Relaxed structures: P-3m1 CaMg2As2(10-11) on Imma Zn2SnO4(001) [spinel (100)]

3 cells of CaMg2As2(10-11) on 3 of Zn2SnO4(001), with [11-2-3] along [110]; the film is strained by +4.7% and +2.4% in the plane and −1.5% along its normal. The learned potential PET-MAD placed the film on the substrate, for up to three pairs of terminations. DFT then relaxed up to 6 Å on each side of the interface, with the rest of the substrate held and the rest of the film rigid, and the same atoms of each slab alone.

The interface (36 As, 18 Ca, 36 Mg, 144 O, 36 Sn and 72 Zn atoms), relaxed in r2SCAN+rVV10:
342
Lattice="5.9844 6.236 0 -11.9688 6.236 0 0 0 57.6" pbc="T T F"
O -7.325 4.676 6.936
O -4.649 4.676 6.939
O -1.34 4.676 6.936
O 1.336 4.676 6.939
O -7.325 10.912 6.936
O -4.649 10.912 6.939
O -1.321 1.557 7
O 1.316 1.557 7.002
O -7.306 7.793 7
O -4.669 7.793 7.002
O -1.321 7.792 7
O 1.316 7.793 7.002
Sn -5.986 3.121 7.148
Sn -0.002 3.121 7.148
Sn -5.986 6.23 7.148
Sn -0.002 6.23 7.148
Sn -5.986 9.357 7.148
Sn -5.986 12.466 7.148
Zn -2.993 4.674 8.116
Zn 2.992 4.674 8.116
Zn -2.993 10.91 8.116
Zn -1.53 1.558 9.143
Zn -10.449 7.793 9.147
Zn -7.514 7.794 9.143
Zn -4.465 7.793 9.147
Zn -1.53 7.794 9.143
Zn 1.52 7.793 9.147
O -0.005 0.104 9.154
O -0.004 3.012 9.155
O -5.989 6.34 9.154
O -0.005 6.34 9.154
O -5.988 9.248 9.155
O -0.004 9.248 9.155
O -2.996 3.032 9.27
O -8.98 6.318 9.269
O -2.996 6.318 9.269
O 2.989 6.318 9.269
O -8.981 9.268 9.27
O -2.996 9.268 9.27
Zn -5.985 4.676 10.181
Zn 0 4.676 10.181
Zn -5.985 10.912 10.181
O -1.602 1.557 11.316
Sn -2.992 3.117 11.32
Sn 2.993 3.117 11.32
Sn -8.977 6.235 11.32
Sn -2.993 6.235 11.32
Sn 2.992 6.235 11.32
O -10.368 7.794 11.315
O -7.586 7.793 11.316
O -4.384 7.794 11.315
O -1.602 7.793 11.316
O 1.601 7.794 11.315
Sn -2.992 9.353 11.32
O -7.588 4.677 11.36
O -4.382 4.675 11.361
O -1.604 4.677 11.36
O 1.602 4.675 11.361
O 4.381 4.677 11.36
O -4.382 10.911 11.361
Zn 0 1.559 12.544
Zn -5.984 7.795 12.544
Zn 0 7.795 12.544
O -2.992 3.224 13.36
O 2.992 3.223 13.36
O -8.977 6.13 13.36
O -2.992 6.13 13.36
O 2.992 6.13 13.36
O -2.992 9.46 13.36
Zn -7.481 4.677 13.487
Zn -4.488 4.677 13.487
Zn -1.496 4.677 13.487
Zn 1.496 4.677 13.487
Zn 4.488 4.677 13.487
Zn -4.488 10.913 13.487
O -5.984 3.224 13.614
O 0 3.223 13.614
O -5.984 6.13 13.614
O 0 6.13 13.614
O -5.984 9.46 13.614
O -5.984 12.366 13.614
Zn -2.992 1.559 14.43
Zn -8.977 7.795 14.43
Zn -2.992 7.795 14.43
O -7.384 4.677 15.646
O -4.585 4.677 15.646
O -1.399 4.677 15.646
O 1.399 4.677 15.646
O -7.384 10.913 15.646
O -4.585 10.913 15.646
Sn 0 0 15.652
O -1.399 1.559 15.658
O 1.399 1.559 15.658
Sn -5.984 3.118 15.652
Sn 0 3.118 15.652
Sn -5.984 6.236 15.652
Sn 0 6.236 15.652
O -7.384 7.795 15.658
O -4.585 7.795 15.658
O -1.399 7.795 15.658
O 1.399 7.795 15.658
Sn -5.984 9.354 15.652
Zn -8.977 4.677 16.874
Zn -2.992 4.677 16.874
Zn 2.992 4.677 16.874
O 0 0.105 17.69
O 0 3.013 17.69
O -5.984 6.341 17.69
O 0 6.341 17.69
O -5.984 9.248 17.69
O 0 9.248 17.69
Zn -1.496 1.559 17.817
Zn 1.496 1.559 17.817
Zn -7.481 7.795 17.817
Zn -4.488 7.795 17.817
Zn -1.496 7.795 17.817
Zn 1.496 7.795 17.817
O -2.992 3.012 17.944
O -8.977 6.341 17.944
O -2.992 6.341 17.944
O 2.992 6.341 17.944
O -8.977 9.248 17.944
O -2.992 9.248 17.944
Zn -5.984 4.677 18.76
Zn 0 4.677 18.76
Zn -5.984 10.913 18.76
O -1.593 1.559 19.976
Sn -2.992 3.118 19.982
Sn 2.992 3.118 19.982
O -7.577 4.677 19.987
O -4.391 4.677 19.987
O -1.593 4.677 19.987
O 1.593 4.677 19.987
O 4.391 4.677 19.987
Sn -8.977 6.236 19.982
Sn -2.992 6.236 19.982
Sn 2.992 6.236 19.982
O -10.376 7.795 19.976
O -7.577 7.795 19.976
O -4.391 7.795 19.976
O -1.593 7.795 19.976
O 1.593 7.795 19.976
Sn -2.992 9.354 19.982
O -4.391 10.913 19.987
Zn 0 1.559 21.204
Zn -5.984 7.795 21.204
Zn 0 7.795 21.204
O -2.992 3.224 22.02
O 2.992 3.223 22.02
O -8.977 6.13 22.02
O -2.992 6.13 22.02
O 2.992 6.13 22.02
O -2.992 9.46 22.02
Zn -7.481 4.677 22.147
Zn -4.488 4.677 22.147
Zn -1.496 4.677 22.147
Zn 1.496 4.677 22.147
Zn 4.488 4.677 22.147
Zn -4.488 10.913 22.147
O -5.984 3.224 22.273
O 0 3.223 22.273
O -5.984 6.13 22.273
O 0 6.13 22.273
O -5.984 9.46 22.273
O -5.984 12.366 22.273
Zn -2.992 1.559 23.09
Zn -8.977 7.795 23.09
Zn -2.992 7.795 23.09
Sn 0 0 24.312
O -1.399 1.559 24.317
O 1.399 1.559 24.317
Sn -5.984 3.118 24.312
Sn 0 3.118 24.312
O -7.384 4.677 24.306
O -4.585 4.677 24.306
O -1.399 4.677 24.306
O 1.399 4.677 24.306
Sn -5.984 6.236 24.312
Sn 0 6.236 24.312
O -7.384 7.795 24.317
O -4.585 7.795 24.317
O -1.399 7.795 24.317
O 1.399 7.795 24.317
Sn -5.984 9.354 24.312
O -7.384 10.913 24.306
O -4.585 10.913 24.306
Zn -8.977 4.677 25.533
Zn -2.992 4.677 25.533
Zn 2.992 4.677 25.533
O 0.003 0.142 26.33
O -5.996 6.347 26.337
O 0.021 6.34 26.346
O -5.994 9.22 26.331
O -0.015 9.209 26.338
O 0.036 3.022 26.352
Zn -4.487 7.8 26.438
Zn -1.51 1.556 26.463
O -3.026 6.349 26.543
Zn 1.538 7.744 26.459
Zn -7.492 7.787 26.503
Zn -1.526 7.796 26.466
Zn -10.407 7.853 26.46
O -2.996 2.993 26.565
O -8.975 6.347 26.61
O -3.035 9.273 26.617
O 3.033 6.3 26.682
O -8.901 9.303 26.694
Zn -6.045 10.911 27.249
Zn -6.027 4.658 27.341
Zn 0.107 4.693 27.415
O -4.438 4.617 28.515
O -1.599 4.691 28.536
O -1.717 7.765 28.543
O -4.498 10.963 28.513
O -1.603 1.613 28.585
Sn -3.04 3.132 28.608
O -7.585 4.666 28.614
Sn -3.106 6.172 28.566
O -4.429 7.763 28.621
O 1.635 7.76 28.625
O -10.315 7.859 28.579
O 1.692 4.679 28.715
Sn -9.02 6.21 28.655
O -7.574 7.747 28.667
Sn -3.094 9.381 28.657
O 4.51 4.707 28.759
Sn 3.058 6.215 28.758
Sn -8.892 9.368 28.777
Zn 0.048 2.127 29.553
Zn -0.056 7.981 29.577
Zn -5.936 7.827 29.877
Zn -5.862 11.48 30.068
Zn -7.091 4.662 30.616
Zn -1.341 4.794 30.559
O -9.163 5.723 30.622
O -3.158 5.841 30.613
O -2.75 9.281 30.633
O -2.735 3.151 30.657
O -5.639 9.641 30.708
O 0.2 3.66 30.844
O 3.009 6.171 30.843
O -8.882 8.92 30.844
O -0.08 0.712 30.913
O -5.846 3.2 30.913
O -0.452 6.635 30.966
Zn 1.195 5.388 31.24
O -6.409 6.523 31.273
Zn -2.537 7.476 31.38
Zn -1.882 1.561 31.499
Zn -4.238 4.22 31.488
Zn -7.344 9.629 31.676
Zn -8.27 6.982 31.77
Mg -3.995 10.26 31.861
Ca 1.176 2.254 32.269
Mg -0.055 8.078 32.45
Mg 3.597 5.672 33.119
Ca -5.717 7.037 33.53
As -2.718 8.031 33.627
As 1.066 5.853 33.661
As -6.457 10.131 33.708
As -1.276 1.847 33.91
As -4.863 4.119 33.908
As -8.928 6.261 33.945
Ca -1.865 5.003 33.953
Mg -7.597 4.005 34.557
Mg -11.493 6.091 34.675
Mg 2.214 8.061 34.724
Mg -3.051 7.563 36.145
Mg -7.135 9.59 36.115
Mg 0.964 5.385 36.187
As -5.651 7.436 36.724
As 2.292 3.245 36.778
As -1.673 5.352 36.788
Ca -0.774 2.325 37.03
Ca -4.777 4.463 37.023
Ca -8.736 6.57 37.003
As -1.858 9.771 37.222
As 2.087 7.668 37.311
As -5.859 11.837 37.271
Mg 3.491 5.474 37.987
Mg -0.498 7.553 37.987
Mg -4.488 9.632 37.987
Mg 2.067 2.887 39.321
Mg -1.923 4.966 39.321
Mg -5.912 7.044 39.321
As -0.549 2.766 40.005
As -4.539 4.844 40.005
As -8.529 6.923 40.005
Ca 2.346 8.062 40.289
Ca -1.643 10.141 40.289
Ca -5.633 12.22 40.289
As 3.242 5.044 40.572
As -0.748 7.123 40.572
As -4.738 9.202 40.572
Mg 0.625 4.924 41.256
Mg -3.365 7.002 41.256
Mg -7.355 9.081 41.256
Mg -0.8 2.336 42.589
Mg -4.79 4.415 42.589
Mg -8.779 6.493 42.589
As -3.416 2.215 43.274
As -7.406 4.294 43.274
As -11.396 6.372 43.274
Ca 3.469 5.433 43.557
Ca -0.521 7.512 43.557
Ca -4.51 9.59 43.557
As 0.375 4.493 43.84
As -3.615 6.572 43.84
As -7.604 8.651 43.84
Mg 1.747 2.294 44.524
Mg -2.242 4.373 44.524
Mg -6.232 6.451 44.524
Mg 2.317 8.021 45.858
Mg -1.672 10.1 45.858
Mg -5.662 12.179 45.858
As 3.696 5.824 46.51
As -0.293 7.903 46.51
As -4.283 9.981 46.51
Ca 0.615 4.905 46.829
Ca -3.375 6.983 46.829
Ca -7.365 9.062 46.829
As 1.482 1.873 47.119
As -2.507 3.952 47.119
As -6.497 6.03 47.119
Mg -1.141 1.734 47.801
Mg -5.131 3.813 47.801
Mg -9.12 5.891 47.801
Mg 3.411 5.352 49.078
Mg -0.579 7.43 49.078
Mg -4.568 9.509 49.078
As 0.829 5.285 49.853
As -3.16 7.363 49.853
As -7.15 9.442 49.853
Ca 1.769 2.343 50.021
Ca -2.22 4.421 50.021
Ca -6.21 6.5 50.021
As -1.375 1.373 50.405
As -5.365 3.452 50.405
As -9.355 5.531 50.405
Mg 2.004 7.498 50.732
Mg -1.985 9.577 50.732
Mg -5.975 11.656 50.732

The strained slab of P-3m1 CaMg2As2(10-11) alone (36 As, 18 Ca and 36 Mg atoms), relaxed in r2SCAN+rVV10:
90
Lattice="5.9844 6.236 0 -11.9688 6.236 0 0 0 30.72" pbc="T T F"
Mg 3.759 5.968 6.544
Mg -0.232 8.046 6.544
Mg -4.22 10.125 6.543
As 1.153 5.852 6.868
As -2.838 7.931 6.868
As -6.826 10.01 6.868
Ca 2.006 2.81 7.277
Ca -1.983 4.888 7.276
Ca -5.971 6.968 7.276
As -1.05 1.944 7.406
As -5.039 4.022 7.406
As -9.029 6.101 7.406
Mg 2.351 8.108 8.186
Mg -1.639 10.187 8.186
Mg -5.628 12.265 8.186
Mg 0.918 5.487 9.479
Mg -3.072 7.566 9.479
Mg -7.061 9.645 9.479
As 2.285 3.273 10.17
As -1.704 5.352 10.17
As -5.694 7.431 10.17
Ca -0.832 2.32 10.45
Ca -4.822 4.399 10.45
Ca -8.812 6.478 10.45
As 2.068 7.636 10.763
As -1.922 9.715 10.762
As -5.912 11.793 10.762
Mg 3.449 5.441 11.425
Mg -0.541 7.519 11.425
Mg -4.53 9.598 11.425
Mg 2.024 2.853 12.758
Mg -1.966 4.932 12.758
Mg -5.955 7.011 12.758
As -0.592 2.732 13.443
As -4.582 4.811 13.443
As -8.571 6.889 13.443
Ca 2.304 8.029 13.726
Ca -1.686 10.107 13.726
Ca -5.676 12.186 13.726
As 3.199 5.011 14.009
As -0.791 7.089 14.009
As -4.78 9.168 14.009
Mg 0.582 4.89 14.693
Mg -3.408 6.968 14.693
Mg -7.397 9.047 14.693
Mg -0.843 2.302 16.027
Mg -4.832 4.381 16.027
Mg -8.822 6.46 16.027
As -3.459 2.181 16.711
As -7.449 4.26 16.711
As -11.438 6.339 16.711
Ca 3.426 5.399 16.994
Ca -0.563 7.478 16.994
Ca -4.553 9.556 16.994
As 0.332 4.46 17.278
As -3.657 6.538 17.278
As -7.647 8.617 17.278
Mg 1.705 2.26 17.962
Mg -2.285 4.339 17.962
Mg -6.275 6.418 17.962
Mg 2.275 7.987 19.295
Mg -1.715 10.066 19.295
Mg -5.704 12.145 19.295
As 3.654 5.79 19.947
As -0.336 7.869 19.947
As -4.325 9.948 19.947
Ca 0.572 4.871 20.266
Ca -3.418 6.95 20.266
Ca -7.407 9.028 20.266
As 1.44 1.839 20.556
As -2.55 3.918 20.556
As -6.539 5.997 20.556
Mg -1.184 1.7 21.238
Mg -5.174 3.779 21.238
Mg -9.163 5.858 21.238
Mg 3.368 5.318 22.515
Mg -0.621 7.396 22.515
Mg -4.611 9.475 22.515
As 0.787 5.251 23.291
As -3.203 7.33 23.291
As -7.192 9.408 23.291
Ca 1.727 2.309 23.458
Ca -2.263 4.388 23.458
Ca -6.253 6.466 23.458
As -1.418 1.34 23.842
As -5.408 3.418 23.842
As -9.397 5.497 23.842
Mg 1.962 7.465 24.17
Mg -2.028 9.543 24.17
Mg -6.018 11.622 24.17

The interface (36 As, 18 Ca, 36 Mg, 144 O, 36 Sn and 72 Zn atoms), relaxed in r2SCAN+rVV10:
342
Lattice="5.9844 6.236 0 -11.9688 6.236 0 0 0 57.6" pbc="T T F"
Zn -3.006 4.676 6.837
Zn 2.978 4.676 6.837
Zn -3.006 10.912 6.837
O -0.004 0.123 7.086
O -0.002 2.992 7.087
O -5.989 6.359 7.086
O -0.004 6.359 7.086
O -5.986 9.228 7.087
O -0.002 9.228 7.087
Zn -1.316 1.558 7.223
Zn 1.309 1.557 7.229
Zn -7.3 7.794 7.223
Zn -4.675 7.793 7.229
Zn -1.316 7.794 7.223
Zn 1.309 7.793 7.229
O -2.995 2.913 7.274
O -8.98 6.438 7.276
O -2.995 6.438 7.276
O 2.989 6.438 7.276
O -8.98 9.149 7.274
O -2.995 9.149 7.274
Zn -5.988 4.676 7.952
Zn -0.003 4.676 7.952
Zn -5.988 10.912 7.952
O -7.616 4.677 9.315
O -4.354 4.675 9.312
O -1.631 4.677 9.315
O 1.63 4.675 9.312
O 4.353 4.677 9.315
O -4.354 10.911 9.312
O -1.608 1.558 9.389
Sn -2.992 3.098 9.385
Sn -8.977 6.254 9.386
Sn -2.993 6.254 9.386
Sn 2.992 6.254 9.386
O -10.362 7.794 9.388
O -7.593 7.794 9.389
O -4.377 7.794 9.388
O -1.608 7.794 9.389
O 1.607 7.794 9.388
Sn -8.977 9.334 9.385
Sn -2.992 9.333 9.385
Zn 0.001 1.558 10.586
Zn -5.984 7.794 10.586
Zn 0.001 7.794 10.586
O -2.993 3.232 11.419
O 2.992 3.232 11.419
O -8.977 6.123 11.419
O -2.993 6.123 11.419
O 2.992 6.123 11.419
O -2.993 9.468 11.419
Zn -7.481 4.677 11.513
Zn -4.488 4.677 11.513
Zn -1.496 4.677 11.513
Zn 1.496 4.677 11.513
Zn 4.488 4.677 11.513
Zn -4.488 10.913 11.513
O -5.984 3.224 11.64
O 0 3.223 11.64
O -5.984 6.13 11.64
O 0 6.13 11.64
O -5.984 9.46 11.64
O -5.984 12.366 11.64
Zn -2.992 1.559 12.456
Zn -8.977 7.795 12.456
Zn -2.992 7.795 12.456
Sn 0 0 13.678
O -1.399 1.559 13.684
O 1.399 1.559 13.684
Sn -5.984 3.118 13.678
Sn 0 3.118 13.678
O -7.384 4.677 13.672
O -4.585 4.677 13.672
O -1.399 4.677 13.672
O 1.399 4.677 13.672
Sn -5.984 6.236 13.678
Sn 0 6.236 13.678
O -7.384 7.795 13.684
O -4.585 7.795 13.684
O -1.399 7.795 13.684
O 1.399 7.795 13.684
Sn -5.984 9.354 13.678
O -7.384 10.913 13.672
O -4.585 10.913 13.672
Zn -8.977 4.677 14.9
Zn -2.992 4.677 14.9
Zn 2.992 4.677 14.9
O 0 0.105 15.716
O 0 3.013 15.716
O -5.984 6.341 15.716
O 0 6.341 15.716
O -5.984 9.248 15.716
O 0 9.248 15.716
Zn -1.496 1.559 15.843
Zn 1.496 1.559 15.843
Zn -7.481 7.795 15.843
Zn -4.488 7.795 15.843
Zn -1.496 7.795 15.843
Zn 1.496 7.795 15.843
O -2.992 3.012 15.97
O -8.977 6.341 15.97
O -2.992 6.341 15.97
O 2.992 6.341 15.97
O -8.977 9.248 15.97
O -2.992 9.248 15.97
Zn -5.984 4.677 16.786
Zn 0 4.677 16.786
Zn -5.984 10.913 16.786
O -1.593 1.559 18.002
Sn -2.992 3.118 18.008
Sn 2.992 3.118 18.008
O -7.577 4.677 18.013
O -4.391 4.677 18.013
O -1.593 4.677 18.013
O 1.593 4.677 18.013
O 4.391 4.677 18.013
Sn -8.977 6.236 18.008
Sn -2.992 6.236 18.008
Sn 2.992 6.236 18.008
O -10.376 7.795 18.002
O -7.577 7.795 18.002
O -4.391 7.795 18.002
O -1.593 7.795 18.002
O 1.593 7.795 18.002
Sn -2.992 9.354 18.008
O -4.391 10.913 18.013
Zn 0 1.559 19.229
Zn -5.984 7.795 19.229
Zn 0 7.795 19.229
O -2.992 3.224 20.046
O 2.992 3.223 20.046
O -8.977 6.13 20.046
O -2.992 6.13 20.046
O 2.992 6.13 20.046
O -2.992 9.46 20.046
Zn -7.481 4.677 20.172
Zn -4.488 4.677 20.172
Zn -1.496 4.677 20.172
Zn 1.496 4.677 20.172
Zn 4.488 4.677 20.172
Zn -4.488 10.913 20.172
O -5.984 3.224 20.299
O 0 3.223 20.299
O -5.984 6.13 20.299
O 0 6.13 20.299
O -5.984 9.46 20.299
O -5.984 12.366 20.299
Zn -2.992 1.559 21.116
Zn -8.977 7.795 21.116
Zn -2.992 7.795 21.116
Sn 0 0 22.337
O -1.399 1.559 22.343
O 1.399 1.559 22.343
Sn -5.984 3.118 22.337
Sn 0 3.118 22.337
O -7.384 4.677 22.332
O -4.585 4.677 22.332
O -1.399 4.677 22.332
O 1.399 4.677 22.332
Sn -5.984 6.236 22.337
Sn 0 6.236 22.337
O -7.384 7.795 22.343
O -4.585 7.795 22.343
O -1.399 7.795 22.343
O 1.399 7.795 22.343
Sn -5.984 9.354 22.337
O -7.384 10.913 22.332
O -4.585 10.913 22.332
Zn -8.977 4.677 23.559
Zn -2.992 4.677 23.559
Zn 2.992 4.677 23.559
O 0 0.105 24.375
O 0 3.013 24.375
O -5.984 6.341 24.375
O 0 6.341 24.375
O -5.984 9.248 24.375
O 0 9.248 24.375
Zn -1.496 1.559 24.502
Zn 1.496 1.559 24.502
Zn -7.481 7.795 24.502
Zn -4.488 7.795 24.502
Zn -1.496 7.795 24.502
Zn 1.496 7.795 24.502
O -2.992 3.012 24.629
O -8.977 6.341 24.629
O -2.992 6.341 24.629
O 2.992 6.341 24.629
O -8.977 9.248 24.629
O -2.992 9.248 24.629
Zn -5.984 4.677 25.445
Zn 0 4.677 25.445
Zn -5.984 10.913 25.445
O -7.592 4.696 26.65
Sn 3.008 6.233 26.648
O -1.576 1.57 26.692
Sn -2.965 3.123 26.662
Sn 2.97 3.118 26.65
O -4.373 4.661 26.66
O -1.564 4.675 26.681
O 1.584 4.695 26.67
O 4.388 4.666 26.657
Sn -9.021 6.227 26.652
Sn -2.985 6.225 26.656
O -10.408 7.795 26.687
O -7.608 7.779 26.682
O -4.381 7.781 26.68
O -1.604 7.793 26.667
O 1.615 7.805 26.679
Sn -3.014 9.371 26.663
O -4.417 10.913 26.665
Zn -6.003 7.785 27.925
Zn 0.001 7.768 27.878
Zn 0 1.561 28.014
O 2.959 3.247 28.656
O -2.922 3.289 28.718
O -9.042 6.074 28.686
O -2.941 6.061 28.689
O 3.016 6.118 28.658
O -2.974 9.515 28.685
Zn -4.489 4.643 28.809
Zn -1.377 4.672 28.831
Zn -7.458 4.753 28.78
Zn -7.429 10.88 28.79
O -6.046 3.238 28.878
Zn 1.515 4.711 28.851
O -5.882 6.082 28.964
O -5.919 9.458 28.954
Zn -4.544 10.948 28.963
O 0.067 3.232 29.134
O -0.024 6.16 29.063
O 5.878 6.18 29.131
Zn -2.973 7.789 29.53
Zn -2.855 1.534 29.605
Zn -9.095 7.805 29.603
O -7.401 7.69 30.543
O 1.477 7.984 30.734
O 1.592 4.818 30.917
O -4.456 7.816 30.902
Sn -0.15 9.317 30.881
O -7.49 10.736 30.852
O -7.368 4.728 31.046
Sn -5.927 6.285 31.022
O -10.526 7.555 31.045
O -1.517 7.8 30.998
Sn -6.075 9.245 31.011
O -1.437 1.78 31.076
O -4.717 4.564 31.112
Sn 0.206 6.355 31.099
O -4.8 10.901 31.133
Sn 0.294 3.08 31.201
Sn 5.706 6.224 31.234
O -1.069 4.693 31.474
Ca -3.013 3.322 31.988
Ca -9.079 5.9 32.118
Mg 3.097 4.426 32.188
Mg -3.108 7.908 32.373
As -6.62 7.641 33.339
Mg -0.768 5.051 33.586
As 0.538 7.631 33.606
As 1.222 3.39 33.689
As -3.192 5.679 33.822
As 4.945 5.726 33.808
Ca -5.976 4.653 34.038
As -2.863 9.946 34.105
Mg -5.458 9.848 34.573
Mg 2.338 5.817 34.653
Mg -1.87 7.705 34.967
Mg -7.155 7.291 36.062
Mg 0.813 2.933 36.169
Mg -3.136 5.09 36.287
As -1.771 2.924 36.834
As -9.691 7.108 36.842
As -5.769 5.039 36.861
Ca 5.209 6.214 37.002
Ca -2.857 10.408 37.079
As 2.042 5.275 37.245
Ca 1.183 8.242 37.184
As -5.941 9.418 37.246
As -1.918 7.333 37.489
Mg -0.566 5.137 38.063
Mg -4.556 7.215 38.063
Mg -8.545 9.294 38.063
Mg -1.99 2.549 39.396
Mg -5.98 4.628 39.396
Mg -9.97 6.707 39.396
As -0.617 0.35 40.081
As -4.607 2.428 40.081
As -8.596 4.507 40.081
Ca 2.279 5.646 40.364
Ca -1.711 7.725 40.364
Ca -5.701 9.803 40.364
As -0.816 4.707 40.648
As -4.805 6.785 40.648
As -8.795 8.864 40.648
Mg 0.557 2.507 41.331
Mg -3.433 4.586 41.331
Mg -7.422 6.665 41.331
Mg 5.117 6.156 42.665
Mg 1.127 8.234 42.665
Mg -2.862 10.313 42.665
As 2.501 6.035 43.35
As -1.489 8.113 43.35
As -5.479 10.192 43.35
Ca -0.588 5.095 43.633
Ca -4.578 7.174 43.633
Ca -8.567 9.253 43.633
As 0.307 2.077 43.916
As -3.682 4.156 43.916
As -7.672 6.234 43.916
Mg -2.31 1.956 44.6
Mg -6.3 4.035 44.6
Mg -10.289 6.114 44.6
Mg 2.25 5.605 45.934
Mg -1.74 7.684 45.934
Mg -5.729 9.762 45.934
As -0.361 5.487 46.585
As -4.351 7.565 46.585
As -8.34 9.644 46.585
Ca 0.547 2.488 46.904
Ca -3.443 4.567 46.904
Ca -7.432 6.646 46.904
As -2.575 1.535 47.195
As -6.564 3.614 47.195
As -10.554 5.693 47.195
Mg 4.776 5.554 47.877
Mg 0.786 7.632 47.877
Mg -3.204 9.711 47.877
Mg -0.646 5.014 49.154
Mg -4.636 7.093 49.154
Mg -8.626 9.171 49.154
As 0.762 2.868 49.929
As -3.228 4.947 49.929
As -7.218 7.026 49.929
Ca -2.288 2.005 50.096
Ca -6.278 4.084 50.096
Ca -10.267 6.162 50.096
As 4.541 5.193 50.481
As 0.552 7.272 50.481
As -3.438 9.35 50.481
Mg 1.937 5.082 50.808
Mg -2.053 7.161 50.808
Mg -6.043 9.239 50.808
